Relaxed structures from a DFT study of perovskite SrTiO3 with 1 Zr for Ti in 4 formula units; (110) film at -2% biaxial strain

They can include metastable forms, forms that only their symmetry keeps from distorting, and reference structures, such as a clean host or a free molecule. Many lattices were held, and may come from another functional. Learned potentials proposed many of the starting structures, and made any amorphous part.

A crystal, started in the perovskite structure (12 O, 4 Sr, 3 Ti and 1 Zr atoms), relaxed in PBEsol while clamped as a (110) film:
20
Lattice="4.0268 3.9884 0.0113 3.8683 -3.8683 0 0 0 -7.7366" pbc="T T T"
O 1.72 0.117 -6.104
O 3.985 -1.589 -5.961
Zr 1.943 -1.922 -5.847
Ti 5.884 -1.865 -5.813
O 3.942 1.75 -5.725
O 6.215 0.046 -5.614
O 1.896 1.796 -3.904
O 2.096 -1.619 -3.844
Sr 0.045 0.003 -3.843
Sr 3.959 0.035 -3.847
O 5.942 0.126 -2.213
O 4.017 2.071 -2.101
Ti 5.902 1.997 -1.988
O 3.939 -1.884 -1.861
Ti 5.826 -1.922 -1.937
O 2.006 0.074 -1.755
O 6.04 -1.618 -0.067
Sr 3.919 0.092 -0.072
Sr 7.848 0.116 -0.115
O 5.864 1.828 -0.112

A crystal, started in the perovskite structure (12 O, 4 Sr, 3 Ti and 1 Zr atoms), relaxed in r2SCAN+rVV10 while clamped as a (110) film:
20
Lattice="4.0245 4.0027 0.0098 3.8739 -3.8739 0 0 0 -7.7477" pbc="T T T"
O 1.724 0.119 -6.078
O 3.989 -1.599 -5.978
Zr 1.946 -1.925 -5.855
Ti 5.89 -1.862 -5.836
O 3.939 1.769 -5.722
O 6.207 0.052 -5.648
Sr 0.039 0.003 -3.854
Sr 3.96 0.039 -3.855
O 1.887 1.829 -3.905
O 2.108 -1.658 -3.847
O 5.941 0.133 -2.184
O 4.016 2.08 -2.11
Ti 5.835 -1.918 -1.953
Ti 5.907 2.014 -1.99
O 3.943 -1.886 -1.853
O 2.008 0.076 -1.785
O 6.05 -1.645 -0.064
Sr 3.927 0.098 -0.081
Sr 7.857 0.127 -0.114
O 5.852 1.871 -0.114

A crystal, started in the perovskite structure (12 O, 4 Sr, 3 Ti and 1 Zr atoms), relaxed in LDA while clamped as a (110) film:
20
Lattice="3.9943 3.9481 0.0167 3.83 -3.83 0 0 0 -7.66" pbc="T T T"
O 1.685 0.117 -6.052
O 3.946 -1.557 -5.895
Zr 1.924 -1.902 -5.788
Ti 5.833 -1.844 -5.778
O 3.904 1.716 -5.661
O 6.167 0.041 -5.529
O 1.876 1.76 -3.855
O 2.07 -1.585 -3.802
Sr 0.053 0.007 -3.801
Sr 3.935 0.035 -3.81
O 5.887 0.116 -2.193
O 3.974 2.042 -2.071
Ti 5.872 1.994 -1.959
Ti 1.961 1.939 -1.939
O 3.891 -1.869 -1.838
O 1.979 0.064 -1.718
O 5.98 -1.592 -0.055
Sr 3.89 0.095 -0.081
Sr 7.779 0.117 -0.118
O 5.803 1.782 -0.103
